Relaxed surfaces of TlCs3I4 (R-3m)

Miller indices refer to the conventional cell with roughly a = 5.4 Å, c = 52.4 Å. A slab's termination, or an adsorbate's site, needn't be the most stable one. Unless it was free, the lattice is the bulk crystal's, which may come from another functional.

A (01-18) slab (9 Cs, 12 I and 3 Tl atoms), relaxed in r2SCAN:
24
Lattice="5.3733 0 0 0 21.4762 0 0 0 24.3917" pbc="T T F"
I 0 5.455 8.202
Cs 2.687 2.646 8.256
Cs 2.687 8.239 8.342
I 0 21.331 8.318
Cs 2.687 18.526 8.411
I 0 15.73 8.551
I 0 10.957 8.686
Tl 2.687 13.328 8.799
I 2.687 2.76 12.114
Cs 0 5.522 12.058
I 2.687 8.312 12.212
Tl 0 10.721 12.196
I 2.687 13.13 12.18
Cs 0 21.459 12.196
Cs 0 15.92 12.334
I 2.687 18.683 12.278
Tl 2.687 8.114 15.592
I 0 10.486 15.706
I 0 5.712 15.841
Cs 2.687 2.916 15.981
I 0 0.111 16.074
Cs 2.687 13.204 16.05
Cs 2.687 18.796 16.136
I 0 15.987 16.19

A (0 1 -1 11) slab (24 Cs, 32 I and 8 Tl atoms), relaxed in r2SCAN:
64
Lattice="10.7466 0 0 2.6866 24.4616 0 0 0 29.7178" pbc="T T F"
Tl 10.737 0.324 8.503
I 2.421 2.457 8.618
I 8.318 2.466 8.634
Cs 5.366 5.033 8.882
Cs 10.75 5.32 8.982
I 2.759 7.948 9.307
I 7.985 7.94 9.262
Cs 5.384 10.7 9.684
Cs 10.735 10.654 9.663
I 2.671 13.456 9.967
I 8.076 13.421 10.254
Cs 5.367 16.123 10.667
Cs 10.754 16.138 10.675
I 8.054 18.752 11.4
I 2.695 18.752 11.457
I 2.681 23.574 11.737
Tl 5.472 21.048 11.9
Tl 10.648 21.047 11.895
I 8.067 23.365 12.201
Cs 2.742 1.782 12.341
Cs 8.006 1.79 12.357
I 5.369 4.589 12.712
I 10.751 4.557 12.773
Cs 2.69 7.341 13.128
Cs 8.055 7.342 13.093
I 5.376 10.125 13.498
I 10.743 10.113 13.471
Cs 2.681 12.858 13.768
Cs 8.066 12.815 14.075
I 5.368 15.578 14.505
I 10.752 15.587 14.514
Tl 2.692 17.984 14.839
Tl 8.055 17.956 14.879
I 5.379 20.361 15.212
I 10.741 20.353 15.204
Cs 2.681 23.124 15.643
Cs 8.066 23.082 15.95
I 2.684 1.353 16.22
I 8.064 1.365 16.247
Cs 5.369 4.137 16.59
Cs 10.751 4.136 16.624
I 8.055 6.921 16.945
I 2.691 6.889 17.006
Cs 5.317 9.696 17.377
Cs 10.801 9.688 17.361
I 2.68 12.574 17.517
Tl 5.275 14.892 17.818
Tl 10.845 14.893 17.823
I 8.066 12.366 17.981
I 2.693 17.188 18.318
I 8.051 17.188 18.261
Cs 10.739 19.802 19.043
Cs 5.379 19.817 19.051
I 2.67 22.518 19.464
I 8.075 22.483 19.751
Cs 2.676 0.779 20.034
Cs 8.071 0.824 20.055
I 5.301 3.53 20.411
I 10.821 3.538 20.456
Cs 8.057 6.159 20.736
Cs 2.694 6.445 20.836
I 5.639 9.021 21.1
I 10.489 9.012 21.084
Tl 8.069 11.154 21.215

A (01-15) slab (18 Cs, 24 I and 6 Tl atoms), relaxed in r2SCAN:
48
Lattice="10.7466 0 0 2.6866 19.1674 0 0 0 29.1463" pbc="T T F"
Tl 2.686 18.76 8.709
I 5.173 16.769 9.113
I 10.963 16.757 9.075
Cs 8.063 14.222 9.209
Cs 2.697 13.944 9.336
I 5.45 11.338 9.638
I 10.676 11.367 9.707
Cs 2.672 8.673 10.229
Cs 8.077 8.63 10.254
I 10.759 5.898 10.78
I 5.359 5.966 10.779
Cs 2.745 3.23 11.354
Cs 7.997 3.242 11.373
I 10.74 0.546 11.875
I 5.371 0.51 12.017
Tl 5.445 17.315 12.531
Tl 10.674 17.315 12.539
I 2.689 14.984 13.03
I 8.053 14.981 12.953
Cs 5.379 12.234 13.413
Cs 10.739 12.257 13.47
I 2.679 9.5 13.996
I 8.067 9.495 14.023
Cs 5.373 6.759 14.573
Cs 10.747 6.759 14.573
I 2.68 4.024 15.124
I 8.068 4.018 15.15
Cs 5.368 1.285 15.733
Cs 10.755 1.262 15.676
I 10.744 17.702 16.116
I 5.38 17.705 16.193
Tl 2.759 15.371 16.607
Tl 7.988 15.371 16.616
I 5.376 13.009 17.129
I 10.753 12.973 17.272
Cs 2.75 10.277 17.773
Cs 8.002 10.289 17.792
I 5.388 7.553 18.368
I 10.734 7.621 18.366
Cs 8.075 4.845 18.917
Cs 2.67 4.889 18.892
I 10.817 2.152 19.439
I 5.296 2.18 19.508
Cs 10.736 18.743 19.811
Cs 5.37 18.464 19.938
I 8.261 15.917 20.033
I 2.47 15.929 20.072
Tl 10.747 13.926 20.437

A (0001) slab (6 Cs, 8 I and 2 Tl atoms), relaxed in r2SCAN:
16
Lattice="5.3733 0 0 0 9.3068 0 0 0 33.9083" pbc="T T F"
Tl 0 9.142 8.447
I 2.687 1.267 9.947
I 0 6.469 10.121
Cs 0 3.151 12.166
Cs 2.687 7.735 12.469
I 0 0.073 14.65
I 2.687 4.588 14.617
Cs 2.687 1.551 16.954
Cs 0 6.205 16.954
I 0 3.029 19.258
I 2.687 7.821 19.292
Cs 2.687 4.674 21.439
Cs 0 9.258 21.742
I 0 5.94 23.787
I 2.687 1.835 23.962
Tl 0 3.267 25.461
